Relaxed structures from a DFT study of an O vacancy holding one H in amorphous In-Ga-Zn oxide (In:Ga:Zn = 2:1:2)

They can include metastable forms and reference structures, such as a clean host or a free molecule. Learned potentials proposed many of the starting structures, and made any amorphous part.

A periodic cell (Ga14HIn28O90Zn28, charge +1), relaxed in r2SCAN:
161
Lattice="12.618 0 0 0 12.618 0 0 0 12.618" pbc="T T T"
O 8.586 6.757 0.056
In 1.637 9.402 0.113
Zn 5.851 4.319 0.18
Ga 6.841 7.255 0.357
O 11.35 5.91 0.75
In 10.663 7.976 0.698
O 9.48 9.876 0.708
O 4.41 3.196 0.798
O 7.647 3.665 0.777
In 9.442 4.907 0.786
O 2.947 7.923 0.891
O 12.326 12.521 0.944
O 5.615 6.029 1.127
Zn 5.264 1.568 1.236
O 12.338 9.335 1.18
O 6.462 8.773 1.319
O 1.369 5.113 1.416
O 7.095 11.582 1.402
Ga 8.249 0.469 1.49
O 1.842 1.88 1.549
Ga 7.862 9.918 1.647
In 10.94 11.167 1.628
Zn 2.794 3.661 1.751
In 4.216 9.393 1.834
Zn 12.416 1.576 2.042
O 2.19 10.504 2.062
O 6.964 1.534 2.27
Zn 12.276 4.856 2.326
Zn 2.424 6.572 2.348
O 11.371 3.127 2.361
O 9.694 0.048 2.501
O 4.382 0.481 2.589
Ga 7.558 3.305 2.701
O 10.283 7.678 2.721
In 2.263 12.592 2.696
O 8.833 4.898 2.778
Zn 5.923 11.901 2.991
O 3.405 4.888 3.184
Zn 5.326 5.589 3.176
In 0.711 9.404 3.158
O 3.991 7.717 3.312
O 8.485 9.782 3.37
O 5.101 10.202 3.531
O 0.451 0.499 3.584
O 1.136 7.399 3.621
O 11.505 10.498 3.592
Ga 9.705 6.218 3.661
O 6.199 3.905 3.803
Zn 10.489 3.325 4.053
O 11.306 5.369 4.056
Zn 8.881 0.603 4.213
O 8.627 2.563 4.174
Zn 4.44 1.402 4.308
O 6.295 6.819 4.343
Ga 5.398 8.489 4.403
In 10.214 8.988 4.354
O 7.242 12.079 4.525
O 3.063 12.532 4.765
Ga 2.857 4.339 4.854
Zn 2.895 7.471 4.989
O 1.312 10.245 4.974
Ga 7.803 10.377 4.96
In 12.007 12.082 4.998
O 1.06 4.436 5.177
O 9.182 7.139 5.19
In 0.073 6.426 5.262
O 3.225 2.615 5.364
O 10.123 0.266 5.624
In 7.118 3.228 5.64
O 6.745 9.1 5.62
In 3.273 10.671 5.68
O 5.677 1.619 5.771
Ga 7.464 6.773 5.768
O 4.13 8.753 5.843
O 3.591 5.685 5.901
O 11.56 8.269 5.855
Zn 2.078 0.99 5.985
O 10.789 3.289 6.009
O 9.329 10.039 6.013
Zn 6.262 12.446 6.189
O 8.111 5.006 6.334
O 1.551 7.431 6.421
O 0.228 1.074 6.456
In 0.158 3.364 6.717
In 0.596 9.325 6.791
Zn 9.928 1.807 6.923
O 11.89 11.085 6.926
O 4.919 11.234 6.869
In 10.063 5.106 7.031
Zn 5.132 5.699 7.042
O 12.149 5.471 7.179
Zn 5.534 9.228 7.181
Zn 9.526 11.629 7.183
In 4.365 2.528 7.284
O 6.439 7.09 7.267
O 8.073 2.216 7.364
O 5.901 3.966 7.441
Zn 2.528 6.088 7.542
In 10.241 8.752 7.594
O 2.151 10.482 7.581
O 7.562 12.005 7.552
O 2.926 0.964 7.818
Ga 12.239 0.026 7.916
O 2.868 3.775 8.216
O 10.451 0.414 8.35
O 10.165 6.818 8.361
Zn 4.355 12.291 8.362
Ga 7.402 1 8.636
O 12.249 8.515 8.645
O 0.071 2.667 8.666
In 7.695 4.041 8.741
Ga 12.21 6.563 8.734
O 5.509 1.245 8.767
O 9.84 3.943 8.761
O 4.266 6.298 8.818
O 9.302 9.98 8.923
O 5.999 9.224 9.043
O 1.434 6.327 9.079
Zn 7.48 10.611 9.079
H 0.557 12.435 9.154
In 1.905 2.038 9.347
In 6.14 7.117 9.412
In 2.269 10.477 9.568
O 7.752 5.891 9.73
In 3.666 4.647 10
O 4.072 11.412 10.038
O 8.141 12.523 9.958
O 7.46 2.45 10.088
Ga 9.936 0.164 10.217
In 11.391 3.404 10.239
O 11.703 5.652 10.317
Ga 2.185 7.293 10.418
O 3.179 8.783 10.366
In 9.643 6.252 10.48
Zn 12.053 9.021 10.553
In 5.403 2.212 10.711
O 3.31 2.659 10.75
O 5.562 4.315 10.85
O 11.145 1.387 10.884
In 5.156 9.682 11.003
O 10.725 11.307 11.021
Zn 9.275 9.914 11.089
O 0.801 10.451 11.059
O 1.854 0.537 11.198
O 10.39 8.221 11.199
O 7.227 10.334 11.199
O 0.601 3.523 11.452
O 9.736 4.124 11.509
O 2.795 5.857 11.47
O 5.67 7.588 11.489
In 12.496 12.429 11.523
O 0.741 7.706 11.562
Zn 8.489 2.631 11.762
Zn 7.112 12.193 11.753
Zn 3.633 12.295 11.763
O 5.383 0.612 12.051
In 0.49 5.53 12.092
Zn 1.905 2.292 12.255
O 8.552 0.82 12.371
Zn 4.148 6.698 12.566
O 3.911 10.455 12.587

A periodic cell (Ga14HIn28O90Zn28, charge +1), relaxed in HSE06:
161
Lattice="12.618 0 0 0 12.618 0 0 0 12.618" pbc="T T T"
O 8.572 6.749 0.037
In 1.612 9.386 0.124
Zn 5.842 4.314 0.194
Ga 6.834 7.253 0.336
In 10.672 7.98 0.695
O 9.498 9.883 0.708
O 4.416 3.191 0.829
O 7.647 3.674 0.791
In 9.418 4.931 0.775
O 11.335 5.913 0.752
O 2.937 7.929 0.879
O 12.284 12.511 0.924
O 5.605 6.04 1.108
Zn 5.268 1.559 1.247
O 12.343 9.324 1.196
O 6.483 8.774 1.284
O 1.366 5.12 1.419
O 7.11 11.579 1.393
Ga 8.257 0.462 1.491
O 1.854 1.857 1.553
Ga 7.871 9.915 1.637
In 10.939 11.16 1.651
Zn 2.793 3.655 1.77
In 4.208 9.387 1.813
Zn 12.439 1.555 2.049
O 2.189 10.51 2.053
O 6.983 1.533 2.272
Zn 12.269 4.843 2.326
O 11.414 3.106 2.411
Zn 2.411 6.576 2.357
O 9.689 0.032 2.507
O 4.39 0.479 2.613
Ga 7.571 3.302 2.71
O 10.275 7.682 2.707
In 2.287 12.58 2.718
O 8.877 4.877 2.776
Zn 5.935 11.888 2.98
O 3.391 4.882 3.212
Zn 5.318 5.577 3.175
In 0.725 9.411 3.165
O 3.969 7.733 3.299
O 8.501 9.791 3.355
O 5.137 10.176 3.471
O 0.464 0.449 3.579
O 1.127 7.41 3.635
O 11.517 10.488 3.598
Ga 9.716 6.222 3.654
O 6.225 3.912 3.812
Zn 10.483 3.34 4.066
O 11.315 5.388 4.065
Zn 8.864 0.594 4.209
O 8.626 2.558 4.19
Zn 4.444 1.407 4.33
O 6.269 6.827 4.334
In 10.216 8.984 4.342
Ga 5.382 8.497 4.385
O 7.235 12.06 4.532
O 3.062 12.528 4.783
Ga 2.853 4.355 4.889
Ga 7.808 10.361 4.941
Zn 2.88 7.499 4.983
O 1.335 10.213 4.979
In 11.987 12.092 4.987
O 9.158 7.167 5.147
O 1.063 4.447 5.23
In 0.068 6.429 5.276
O 3.242 2.632 5.38
O 10.116 0.253 5.613
In 7.133 3.236 5.649
O 6.736 9.101 5.598
Ga 7.456 6.778 5.739
In 3.246 10.685 5.733
O 5.694 1.626 5.784
O 4.122 8.781 5.824
O 3.589 5.706 5.917
O 11.545 8.27 5.854
Zn 2.082 1.021 5.985
O 10.778 3.298 6.034
O 9.329 10.029 5.998
Zn 6.265 12.441 6.195
O 8.13 5.02 6.28
O 1.534 7.453 6.418
O 0.23 1.109 6.454
In 0.131 3.385 6.741
In 0.574 9.329 6.784
Zn 9.918 1.788 6.899
O 11.918 11.104 6.891
O 4.911 11.237 6.878
Zn 5.144 5.681 7.043
In 10.037 5.094 7.063
O 12.112 5.487 7.179
Zn 5.539 9.228 7.162
Zn 9.52 11.609 7.19
In 4.392 2.521 7.292
O 6.447 7.084 7.251
O 8.081 2.227 7.387
O 5.931 3.96 7.443
Zn 2.56 6.188 7.553
In 10.223 8.73 7.576
O 2.124 10.463 7.604
O 7.557 12.017 7.566
O 2.936 0.961 7.814
Ga 12.258 0.03 7.89
O 2.926 3.74 8.243
O 10.473 0.409 8.324
O 10.138 6.821 8.361
Zn 4.355 12.293 8.375
Ga 7.405 1.007 8.648
O 12.224 8.512 8.635
O 0.106 2.721 8.69
Ga 12.201 6.564 8.733
O 5.511 1.245 8.78
In 7.683 4.028 8.781
O 9.82 3.973 8.803
O 4.282 6.287 8.814
O 9.312 9.992 8.879
O 5.999 9.214 9.032
O 1.427 6.343 9.07
Zn 7.486 10.609 9.078
H 0.576 12.459 9.137
In 1.927 2.032 9.329
In 6.144 7.121 9.389
In 2.275 10.444 9.581
O 7.741 5.891 9.729
In 3.668 4.644 10.002
O 4.062 11.39 10.034
O 8.175 12.544 9.955
O 7.435 2.448 10.11
Ga 9.971 0.154 10.175
In 11.397 3.404 10.261
O 11.694 5.659 10.314
Ga 2.162 7.284 10.431
O 3.179 8.755 10.353
In 9.639 6.239 10.466
Zn 12.034 9.031 10.539
In 5.376 2.207 10.716
O 3.286 2.658 10.763
O 11.164 1.374 10.858
O 5.541 4.293 10.86
In 5.162 9.674 10.991
O 10.755 11.291 10.966
Zn 9.282 9.921 11.086
O 0.816 10.435 11.067
O 1.842 0.527 11.196
O 10.378 8.216 11.204
O 7.225 10.352 11.168
O 0.555 3.536 11.507
O 9.741 4.122 11.525
O 2.792 5.851 11.457
O 5.675 7.593 11.465
In 12.497 12.418 11.52
O 0.726 7.696 11.57
Zn 7.126 12.209 11.745
Zn 8.483 2.632 11.776
Zn 3.634 12.276 11.758
O 5.376 0.616 12.047
In 0.469 5.533 12.111
Zn 1.874 2.28 12.25
O 8.556 0.825 12.382
Zn 4.144 6.717 12.54
O 3.931 10.436 12.574

A periodic cell (Ga14HIn28O90Zn28, net moment 1 μB), relaxed in r2SCAN:
161
Lattice="12.618 0 0 0 12.618 0 0 0 12.618" pbc="T T T"
O 8.629 6.657 0.022
O 4.267 10.377 0.03
In 1.524 9.307 0.101
Zn 5.825 4.259 0.151
Ga 6.89 7.175 0.349
O 4.319 3.183 0.743
O 11.34 5.91 0.726
In 10.663 7.962 0.653
O 9.455 9.892 0.698
O 7.635 3.632 0.773
In 9.522 4.777 0.826
O 12.149 0.023 0.931
O 2.956 7.904 0.851
O 5.621 5.977 1.097
Zn 5.237 1.585 1.201
O 12.269 9.349 1.179
O 6.532 8.669 1.341
O 1.336 5.199 1.422
O 7.072 11.554 1.414
Ga 8.201 0.45 1.527
In 10.892 11.197 1.621
O 1.65 2.188 1.675
Ga 7.842 9.896 1.657
Zn 2.766 3.766 1.778
In 4.215 9.358 1.836
O 2.169 10.449 1.927
Zn 12.305 1.699 2.058
In 2.14 0.069 2.203
O 6.9 1.518 2.28
O 11.188 3.249 2.256
Zn 12.268 4.918 2.335
Zn 2.41 6.623 2.337
O 4.296 0.467 2.48
O 9.641 0.04 2.554
Ga 7.501 3.297 2.685
O 10.223 7.701 2.679
O 8.792 4.912 2.79
Zn 5.85 11.907 2.961
In 0.722 9.453 3.137
O 3.41 4.961 3.185
Zn 5.329 5.612 3.151
O 3.982 7.73 3.31
O 8.477 9.798 3.37
O 0.457 0.489 3.463
O 5.107 10.187 3.533
Ga 9.661 6.255 3.643
O 1.116 7.434 3.609
O 11.51 10.528 3.569
O 6.165 3.922 3.79
Zn 10.373 3.414 4.01
O 11.278 5.418 4.032
Zn 8.812 0.601 4.248
Zn 4.358 1.345 4.244
O 8.569 2.558 4.151
O 6.296 6.831 4.325
In 10.218 9.018 4.312
Ga 5.396 8.491 4.413
O 7.186 12.069 4.524
O 3.063 12.517 4.707
Ga 2.85 4.372 4.838
In 11.974 12.173 4.911
Zn 2.863 7.519 4.98
O 1.378 10.173 4.956
Ga 7.781 10.382 4.955
O 1.04 4.486 5.11
In 0.053 6.466 5.248
O 9.169 7.166 5.191
O 3.213 2.645 5.317
O 10.103 0.301 5.617
In 7.089 3.219 5.622
O 6.753 9.087 5.636
In 3.299 10.702 5.643
O 5.651 1.601 5.698
Ga 7.451 6.771 5.759
O 11.553 8.292 5.816
O 4.133 8.758 5.848
Zn 2.06 0.987 5.862
O 3.565 5.708 5.907
O 10.735 3.327 5.952
O 9.331 10.056 5.969
Zn 6.244 12.454 6.212
O 8.1 5.002 6.296
O 0.228 1.152 6.37
O 1.535 7.458 6.422
In 0.11 3.413 6.621
In 0.594 9.358 6.77
O 11.924 11.116 6.803
Zn 9.942 1.835 6.936
O 4.921 11.219 6.903
In 10.035 5.113 7.047
Zn 5.112 5.657 7.033
In 4.362 2.486 7.222
O 12.111 5.529 7.156
Zn 5.526 9.236 7.186
Zn 9.57 11.616 7.176
O 8.06 2.188 7.346
O 6.417 7.056 7.257
O 5.894 3.931 7.42
In 10.209 8.712 7.514
Zn 2.536 6.175 7.554
O 2.167 10.479 7.587
O 7.576 11.985 7.552
O 2.93 0.952 7.723
Ga 12.337 0.008 7.848
O 2.887 3.743 8.2
O 10.53 0.414 8.303
O 10.124 6.822 8.378
Zn 4.304 12.275 8.388
Ga 7.442 0.963 8.645
O 0.021 2.814 8.583
O 12.207 8.563 8.625
O 5.529 1.195 8.722
O 9.824 3.882 8.728
In 7.687 3.987 8.738
O 4.253 6.244 8.817
Ga 12.178 6.6 8.754
O 9.397 10.047 8.822
O 6.047 9.186 9.038
O 1.407 6.348 9.076
Zn 7.551 10.581 9.053
In 1.836 2.07 9.189
In 6.132 7.057 9.391
In 2.316 10.425 9.574
O 7.745 5.833 9.728
In 3.614 4.575 10.002
O 8.276 12.519 9.95
Ga 10.093 0.088 10.145
H 1.17 0.551 10.135
O 7.443 2.402 10.088
O 4.06 11.432 10.107
In 11.393 3.378 10.234
O 11.667 5.636 10.309
Ga 2.151 7.277 10.449
O 3.204 8.738 10.396
Zn 11.81 9.422 10.376
In 9.618 6.251 10.527
In 5.354 2.134 10.65
O 3.229 2.48 10.705
O 5.505 4.228 10.822
O 11.206 1.342 10.881
In 5.233 9.628 10.984
O 10.865 11.201 10.954
O 7.292 10.343 11.148
O 0.856 10.486 11.059
O 10.361 8.261 11.167
Zn 9.237 9.932 11.195
O 0.63 3.487 11.446
O 9.745 4.053 11.512
O 2.806 5.819 11.457
O 5.728 7.531 11.471
O 0.716 7.652 11.583
In 0.094 12.513 11.595
Zn 7.204 12.203 11.718
Zn 8.495 2.563 11.751
O 5.522 0.619 12.047
Zn 3.832 12.164 11.985
In 0.477 5.501 12.083
Zn 1.998 2.269 12.326
O 8.609 0.786 12.428
Zn 4.167 6.694 12.532
O 2.151 0.225 12.561

A periodic cell (Ga14HIn28O90Zn28, net moment 1 μB), relaxed in HSE06:
161
Lattice="12.618 0 0 0 12.618 0 0 0 12.618" pbc="T T T"
O 4.33 10.371 0.03
In 1.476 9.275 0.096
Zn 5.815 4.254 0.168
Ga 6.884 7.171 0.324
In 10.689 7.959 0.648
O 11.321 5.903 0.728
O 9.476 9.9 0.723
O 4.328 3.176 0.776
O 7.633 3.636 0.788
In 9.48 4.816 0.803
O 2.942 7.912 0.842
O 12.137 0.005 0.906
O 5.614 5.987 1.078
Zn 5.232 1.569 1.222
O 12.269 9.334 1.196
O 6.566 8.658 1.311
O 1.33 5.196 1.428
O 7.089 11.553 1.406
Ga 8.21 0.444 1.523
In 10.903 11.198 1.643
O 1.665 2.171 1.661
Ga 7.843 9.892 1.658
Zn 2.766 3.763 1.795
In 4.187 9.359 1.822
O 2.16 10.44 1.901
Zn 12.329 1.675 2.058
In 2.145 0.059 2.154
O 6.914 1.512 2.278
O 11.237 3.214 2.316
Zn 12.257 4.897 2.339
Zn 2.395 6.627 2.346
O 4.281 0.456 2.508
O 9.644 0.034 2.55
Ga 7.512 3.288 2.693
O 10.207 7.7 2.656
O 8.833 4.894 2.784
Zn 5.857 11.894 2.948
In 0.743 9.458 3.144
O 3.397 4.957 3.21
Zn 5.321 5.599 3.151
O 3.948 7.753 3.308
O 0.489 0.431 3.438
O 8.496 9.815 3.356
O 5.16 10.152 3.464
Ga 9.673 6.258 3.637
O 1.096 7.44 3.611
O 11.533 10.523 3.57
O 6.189 3.929 3.794
Zn 10.363 3.42 4.021
O 11.285 5.435 4.04
Zn 8.798 0.591 4.239
O 8.563 2.551 4.164
Zn 4.346 1.334 4.279
O 6.269 6.84 4.314
In 10.224 9.019 4.281
Ga 5.381 8.5 4.396
O 7.177 12.056 4.53
O 3.091 12.508 4.795
Ga 2.847 4.388 4.871
Ga 7.785 10.37 4.936
In 11.97 12.194 4.892
Zn 2.846 7.559 4.986
O 1.423 10.114 4.962
O 1.044 4.497 5.162
O 9.15 7.196 5.153
O 3.227 2.664 5.343
In 0.048 6.469 5.254
O 10.108 0.293 5.594
In 7.097 3.228 5.63
O 6.75 9.087 5.615
O 5.663 1.611 5.718
Ga 7.444 6.777 5.726
In 3.275 10.708 5.73
O 11.545 8.295 5.793
O 4.138 8.784 5.841
Zn 2.07 1.017 5.893
O 3.566 5.725 5.926
O 9.339 10.049 5.933
O 10.72 3.336 5.974
O 8.116 5.016 6.233
Zn 6.241 12.447 6.218
O 0.226 1.189 6.356
O 1.517 7.466 6.422
In 0.079 3.432 6.638
In 0.573 9.358 6.76
O 11.966 11.145 6.757
Zn 9.927 1.813 6.905
O 4.924 11.217 6.94
Zn 5.122 5.653 7.038
In 10.005 5.102 7.072
In 4.384 2.486 7.235
O 12.071 5.546 7.155
O 6.435 7.052 7.243
Zn 5.551 9.242 7.177
Zn 9.579 11.594 7.168
O 8.064 2.201 7.363
O 5.919 3.932 7.429
In 10.184 8.682 7.458
Zn 2.548 6.224 7.563
O 2.138 10.449 7.623
O 7.582 11.996 7.553
Ga 12.348 0.025 7.821
O 2.936 0.967 7.752
O 2.938 3.732 8.229
O 10.542 0.415 8.278
O 10.088 6.831 8.365
Zn 4.301 12.283 8.414
Ga 7.442 0.964 8.643
O 0.047 2.856 8.598
O 12.175 8.56 8.598
O 5.532 1.198 8.736
Ga 12.165 6.606 8.75
O 9.44 10.066 8.739
O 9.802 3.91 8.762
In 7.675 3.972 8.78
O 4.274 6.249 8.818
O 6.068 9.181 9.038
O 1.394 6.374 9.069
Zn 7.6 10.58 9.061
In 1.846 2.09 9.192
In 6.146 7.067 9.369
In 2.306 10.398 9.6
O 7.737 5.833 9.723
O 8.287 12.53 9.942
In 3.648 4.582 10.002
Ga 10.099 0.097 10.111
O 7.43 2.391 10.104
O 4.044 11.403 10.109
H 1.177 0.57 10.159
In 11.391 3.383 10.244
O 11.642 5.649 10.3
Zn 11.718 9.478 10.289
O 3.182 8.723 10.422
In 9.61 6.262 10.507
Ga 2.135 7.256 10.467
In 5.342 2.124 10.658
O 3.224 2.487 10.714
O 5.509 4.2 10.833
O 11.214 1.337 10.853
O 10.844 11.209 10.931
In 5.246 9.619 10.974
O 7.301 10.356 11.133
O 0.832 10.465 11.057
O 10.342 8.274 11.177
Zn 9.228 9.952 11.291
O 2.824 5.806 11.443
O 5.733 7.535 11.446
O 0.599 3.498 11.465
O 9.753 4.042 11.528
O 0.715 7.596 11.619
In 0.083 12.5 11.58
Zn 7.202 12.217 11.716
Zn 8.496 2.561 11.761
O 5.511 0.622 12.048
Zn 3.836 12.136 11.984
In 0.456 5.486 12.104
Zn 1.991 2.262 12.316
O 8.608 0.784 12.43
Zn 4.163 6.718 12.515
O 2.151 0.204 12.554
O 8.614 6.646 12.6

A periodic cell (Ga14HIn28O90Zn28, charge -1), relaxed in r2SCAN:
161
Lattice="12.618 0 0 0 12.618 0 0 0 12.618" pbc="T T T"
O 2.177 0.034 0.023
O 8.589 6.816 0.045
Zn 5.85 4.252 0.091
In 1.69 9.368 0.127
Ga 6.833 7.239 0.328
O 4.343 3.189 0.688
In 10.642 8.006 0.698
O 9.452 9.903 0.717
O 7.604 3.684 0.818
In 9.368 4.924 0.773
O 11.3 5.948 0.76
O 2.979 7.846 0.862
O 5.625 5.983 1.063
O 12.219 12.578 1.133
Zn 5.264 1.608 1.17
O 12.329 9.356 1.167
O 1.315 5.203 1.422
O 6.498 8.714 1.357
O 7.05 11.553 1.454
Ga 8.144 0.483 1.558
O 1.677 2.133 1.591
Zn 2.757 3.74 1.669
Ga 7.845 9.914 1.689
In 10.835 11.2 1.689
In 4.285 9.293 1.834
O 2.244 10.397 2.007
In 2.215 0.02 2.223
Zn 12.415 1.671 2.189
O 6.866 1.552 2.34
Zn 12.234 4.878 2.308
Zn 2.413 6.592 2.333
O 4.345 0.461 2.433
O 11.294 3.176 2.388
O 9.597 0.057 2.564
Ga 7.501 3.334 2.698
O 10.277 7.733 2.736
O 8.827 4.939 2.795
Zn 5.852 11.897 2.999
O 3.413 4.928 3.115
Zn 5.329 5.637 3.138
In 0.722 9.456 3.139
O 4.061 7.662 3.296
O 8.507 9.798 3.402
O 5.142 10.16 3.535
O 0.647 0.542 3.647
O 1.166 7.452 3.62
O 11.52 10.55 3.616
Ga 9.695 6.266 3.659
O 6.179 3.962 3.821
Zn 10.413 3.39 4.063
O 11.3 5.423 4.051
Zn 4.457 1.353 4.189
O 8.589 2.579 4.162
Zn 8.853 0.622 4.281
O 6.381 6.846 4.28
Ga 5.455 8.479 4.403
In 10.244 9.023 4.38
O 7.226 12.065 4.535
O 3.19 12.484 4.641
Ga 2.867 4.347 4.772
Zn 2.922 7.483 4.956
O 1.363 10.243 4.954
Ga 7.823 10.392 5
In 12.062 12.142 5.01
O 1.071 4.477 5.122
O 3.246 2.616 5.205
In 0.089 6.463 5.226
O 9.212 7.145 5.234
O 10.167 0.303 5.629
Zn 2.003 1.008 5.572
In 7.124 3.227 5.636
O 6.818 9.056 5.649
In 3.34 10.701 5.627
O 5.706 1.602 5.674
Ga 7.459 6.806 5.771
O 4.168 8.747 5.804
O 3.601 5.669 5.853
O 11.599 8.307 5.853
O 10.759 3.342 6
O 9.373 10.083 6.035
Zn 6.284 12.463 6.217
O 8.076 5.029 6.323
O 0.291 1.161 6.429
O 1.583 7.433 6.394
In 0.149 3.419 6.656
In 0.667 9.338 6.763
O 12.013 11.112 6.918
O 4.996 11.182 6.872
Zn 10.035 1.82 6.985
In 10.033 5.186 6.993
Zn 5.114 5.595 7.03
O 12.117 5.546 7.126
In 4.354 2.443 7.162
O 6.354 7.048 7.236
Zn 5.538 9.21 7.173
Zn 9.641 11.678 7.217
O 8.136 2.203 7.358
O 5.895 3.884 7.411
Zn 2.555 6.126 7.503
O 2.304 10.347 7.549
O 7.635 12.003 7.537
O 3.011 0.852 7.555
In 10.305 8.81 7.603
Ga 12.546 12.584 8.006
O 2.832 3.637 8.114
O 10.665 0.416 8.345
Zn 4.349 12.236 8.346
O 10.127 6.891 8.353
Ga 7.448 1.001 8.643
O 0.058 2.907 8.638
O 12.3 8.526 8.635
O 5.539 1.175 8.701
In 7.689 4.024 8.736
O 9.812 4.069 8.735
Ga 12.218 6.584 8.704
O 4.199 6.168 8.809
O 9.429 10.09 8.933
In 1.772 1.785 9.017
O 1.439 6.286 9.045
O 6.068 9.182 9.019
Zn 7.558 10.617 9.06
In 6.046 7.047 9.379
In 2.263 10.519 9.539
O 7.681 5.879 9.727
O 8.258 12.534 9.932
In 3.434 4.459 9.958
Ga 10.073 0.221 10.148
O 7.41 2.44 10.073
O 4.055 11.449 10.091
In 11.399 3.539 10.214
O 11.689 5.758 10.302
O 3.2 8.775 10.271
Ga 2.231 7.268 10.361
In 9.595 6.296 10.454
In 5.306 2.115 10.626
O 3.086 2.319 10.604
Zn 12.111 8.985 10.557
O 5.356 4.197 10.78
O 10.532 1.792 10.899
In 5.213 9.649 10.931
H 0.559 1.228 10.965
Zn 9.37 10.022 11.098
O 7.29 10.347 11.145
O 0.847 10.431 11.084
O 10.836 11.461 11.117
O 10.408 8.287 11.194
O 2.779 5.808 11.419
O 0.531 3.611 11.519
O 9.656 4.314 11.462
O 5.669 7.555 11.457
O 0.798 7.715 11.532
Zn 8.761 2.509 11.561
Zn 7.211 12.205 11.698
In 0.092 12.341 11.778
O 5.502 0.604 12.028
Zn 3.868 12.139 12.001
In 0.455 5.593 12.108
Zn 1.766 2.16 12.211
O 8.47 0.834 12.469
Zn 4.149 6.621 12.507
O 4.119 10.262 12.599

A periodic cell (Ga14HIn28O90Zn28, charge -1), relaxed in HSE06:
161
Lattice="12.618 0 0 0 12.618 0 0 0 12.618" pbc="T T T"
O 2.17 12.6 0.025
Zn 5.84 4.247 0.12
O 8.585 6.807 0.052
In 1.625 9.324 0.155
Ga 6.835 7.234 0.329
O 4.35 3.185 0.734
In 10.629 8.002 0.697
O 9.47 9.912 0.721
O 7.601 3.704 0.85
In 9.351 4.935 0.774
O 11.286 5.95 0.762
O 2.967 7.85 0.847
O 5.613 5.995 1.053
O 12.16 12.562 1.079
Zn 5.249 1.588 1.188
O 12.322 9.326 1.189
O 6.521 8.711 1.347
O 1.309 5.206 1.415
O 7.065 11.555 1.447
Ga 8.147 0.484 1.55
O 1.673 2.117 1.56
Zn 2.747 3.732 1.685
Ga 7.853 9.915 1.679
In 10.828 11.194 1.721
In 4.273 9.286 1.82
O 2.233 10.378 1.986
In 2.211 0.011 2.195
Zn 12.408 1.641 2.157
O 6.87 1.546 2.336
Zn 12.23 4.874 2.315
Zn 2.401 6.592 2.338
O 11.328 3.162 2.421
O 4.324 0.454 2.467
O 9.591 0.056 2.56
Ga 7.497 3.324 2.708
O 10.262 7.743 2.726
O 8.883 4.913 2.809
Zn 5.854 11.884 2.984
O 3.393 4.924 3.141
Zn 5.315 5.628 3.139
In 0.734 9.461 3.155
O 4.036 7.679 3.288
O 8.531 9.824 3.387
O 5.162 10.14 3.49
O 0.633 0.466 3.573
O 1.158 7.458 3.627
O 11.537 10.543 3.625
Ga 9.71 6.276 3.657
O 6.194 3.969 3.831
Zn 10.383 3.412 4.052
O 11.316 5.452 4.057
Zn 4.435 1.35 4.226
O 8.574 2.569 4.171
Zn 8.835 0.611 4.27
O 6.351 6.852 4.275
Ga 5.437 8.486 4.389
In 10.246 9.027 4.37
O 7.212 12.052 4.542
O 3.194 12.48 4.71
Ga 2.866 4.364 4.809
Zn 2.902 7.519 4.955
O 1.402 10.194 4.964
Ga 7.827 10.383 4.98
In 12.065 12.175 4.992
O 3.264 2.641 5.247
O 1.077 4.5 5.162
In 0.087 6.477 5.24
O 9.194 7.177 5.201
O 10.167 0.296 5.605
In 7.129 3.236 5.64
O 6.81 9.061 5.622
Zn 2.067 1.014 5.692
O 5.715 1.611 5.695
Ga 7.455 6.808 5.742
In 3.326 10.704 5.684
O 4.167 8.766 5.799
O 3.6 5.695 5.871
O 11.586 8.32 5.852
O 10.738 3.357 6.002
O 9.37 10.075 6.022
Zn 6.278 12.458 6.222
O 8.092 5.042 6.264
O 0.29 1.202 6.385
O 1.564 7.462 6.399
In 0.116 3.433 6.642
In 0.641 9.359 6.763
Zn 10.014 1.808 6.943
O 4.994 11.179 6.9
O 12.053 11.161 6.884
In 10.009 5.178 7.012
Zn 5.125 5.601 7.03
O 12.082 5.563 7.118
In 4.388 2.451 7.187
O 6.375 7.05 7.226
Zn 5.561 9.21 7.161
Zn 9.648 11.667 7.205
O 8.137 2.219 7.37
O 5.924 3.897 7.416
Zn 2.582 6.209 7.515
O 7.638 12.02 7.54
O 3.032 0.871 7.578
In 10.277 8.783 7.582
O 2.264 10.358 7.586
Ga 12.553 0.018 7.983
O 2.888 3.614 8.157
O 10.668 0.424 8.311
O 10.093 6.891 8.345
Zn 4.352 12.241 8.37
Ga 7.455 1.008 8.646
O 0.08 2.951 8.623
O 12.27 8.521 8.62
O 5.545 1.177 8.719
Ga 12.216 6.585 8.692
In 7.675 4.015 8.766
O 9.784 4.107 8.764
O 4.225 6.168 8.81
O 9.437 10.086 8.895
In 1.776 1.807 9.019
O 1.436 6.31 9.035
O 6.077 9.176 9.02
Zn 7.575 10.626 9.054
In 6.061 7.059 9.364
In 2.306 10.45 9.569
O 7.67 5.875 9.729
O 8.279 12.547 9.924
In 3.464 4.461 9.964
Ga 10.096 0.222 10.112
O 7.397 2.436 10.079
O 4.061 11.418 10.096
In 11.403 3.545 10.199
O 11.679 5.761 10.283
O 3.222 8.726 10.288
In 9.592 6.269 10.435
Ga 2.215 7.247 10.382
Zn 12.095 8.969 10.539
In 5.291 2.1 10.636
O 3.07 2.309 10.618
O 10.527 1.803 10.846
O 5.35 4.162 10.803
In 5.255 9.638 10.941
H 0.514 1.223 10.996
O 10.867 11.452 11.048
Zn 9.386 10.027 11.083
O 0.867 10.393 11.082
O 7.311 10.363 11.126
O 10.396 8.277 11.199
O 2.788 5.793 11.41
O 5.694 7.554 11.445
Zn 8.78 2.502 11.538
O 0.499 3.624 11.514
O 9.663 4.317 11.478
O 0.779 7.687 11.537
Zn 7.222 12.222 11.689
In 0.105 12.301 11.763
O 5.493 0.604 12.03
Zn 3.871 12.106 12.007
In 0.423 5.581 12.121
Zn 1.736 2.157 12.194
O 8.477 0.846 12.469
Zn 4.153 6.647 12.483
O 4.204 10.257 12.605
